Relaxed point defects in Li3VO4 (Pmn21)

Each is one defect in a periodic cell, named by the atoms that it adds and removes. Nearby atoms may have rearranged, and its site needn't be the most stable one. Unless it was free, the lattice is the bulk crystal's, which may come from another functional.

One O vacancy (Li48O63V16), relaxed in r2SCAN+U:
127
Lattice="-6.2869 0 9.8473 0 0 19.6946 12.5737 10.8264 -9.8473" pbc="T T T"
Li 7.849 7.204 -4.939
Li 9.43 9.917 -4.937
O 8.018 7.137 -2.975
O 9.43 10.11 -2.971
Li 6.286 6.319 -2.48
Li 7.886 9.021 -2.468
O 6.286 6.118 -0.514
O 7.7 9.092 -0.51
Li 1.552 1.793 0.028
Li 3.143 4.499 -0.019
Li 4.731 7.208 -0.026
Li 7.842 7.205 -0.017
V 6.28 9.903 0.015
Li 9.43 9.912 0.033
O 6.27 9.882 1.724
O 3.143 4.704 1.949
O 4.557 7.143 1.939
O 8.015 7.13 1.943
O 1.671 1.754 2.032
O 9.43 10.038 2.048
Li -0.009 0.894 2.442
Li 1.585 3.619 2.448
Li 6.286 6.317 2.436
Li 4.69 9.021 2.439
Li 7.859 9.016 2.445
V 3.143 6.332 2.481
O 3.143 6.346 4.192
O -0.018 0.693 4.417
O 1.414 3.702 4.414
O 6.288 6.129 4.415
O 4.855 9.083 4.408
O 7.675 9.071 4.414
Li 1.474 1.831 4.812
Li 9.43 9.754 4.841
Li -1.569 1.794 4.907
Li 3.143 4.515 4.904
Li 4.724 7.204 4.908
Li 7.837 7.192 4.905
V -0.007 4.501 4.951
V 6.265 9.89 4.954
O -0.008 4.479 6.66
O 6.272 9.881 6.664
O 1.736 1.717 6.774
O 9.43 10.108 6.79
O -1.731 1.728 6.863
O 3.143 4.694 6.876
O 4.555 7.137 6.872
O 8.018 7.138 6.865
Li 1.585 3.604 7.346
Li 7.871 9.021 7.349
V -3.144 0.915 7.41
Li -0.006 0.904 7.352
Li -1.591 3.605 7.374
V 3.143 6.323 7.413
Li 6.286 6.319 7.368
Li 4.687 9.021 7.38
O -3.144 0.932 9.117
O 3.143 6.337 9.122
O 0.002 0.708 9.331
O -1.415 3.674 9.337
O 1.411 3.669 9.316
O 6.287 6.118 9.333
O 4.872 9.092 9.337
O 7.704 9.093 9.31
Li 1.561 1.789 9.816
Li 3.143 4.492 9.821
Li 4.731 7.205 9.83
Li 7.842 7.208 9.821
Li 9.43 9.92 9.809
Li -1.553 1.793 9.875
V 0.001 4.487 9.866
V 6.292 9.903 9.863
O 0.007 4.481 11.575
O 6.303 9.882 11.572
O 1.735 1.724 11.778
O 3.143 4.691 11.8
O 4.558 7.13 11.79
O 8.016 7.143 11.786
O 9.43 10.111 11.782
O -1.672 1.754 11.88
V -3.143 0.909 12.184
Li 0.008 0.894 12.289
Li -1.586 3.62 12.296
Li 1.584 3.606 12.285
V 3.143 6.323 12.33
Li 6.287 6.317 12.283
Li 4.714 9.016 12.292
Li 7.882 9.021 12.286
O 3.143 6.344 14.043
O 0.017 0.693 14.264
O -1.415 3.702 14.262
O 1.41 3.677 14.25
O 6.284 6.129 14.263
O 4.897 9.071 14.261
O 7.718 9.083 14.255
Li -1.475 1.831 14.661
Li 3.143 4.499 14.746
Li 1.568 1.794 14.754
V 0.006 4.501 14.798
Li 4.736 7.192 14.752
V 6.307 9.89 14.802
O 0.007 4.479 16.508
O 6.301 9.881 16.511
O -1.737 1.717 16.622
O 1.73 1.728 16.711
O 3.143 4.694 16.721
O 4.555 7.138 16.712
V -3.144 0.909 17.184
Li 0.005 0.904 17.199
Li -1.586 3.604 17.194
Li 1.59 3.605 17.221
Li 4.701 9.021 17.197
V 3.143 6.324 17.253
O -3.144 0.93 18.895
O 3.143 6.34 18.963
O -0.004 0.708 19.178
O -1.412 3.669 19.163
O 1.414 3.674 19.184
O 4.868 9.093 19.157
Li -1.562 1.789 19.663
V -0.002 4.487 19.713
O -0.008 4.481 21.422
O -1.736 1.724 21.625
Li -1.585 3.606 22.132
V -3.144 0.911 22.172
O -3.144 0.926 23.883
O -1.411 3.677 24.097
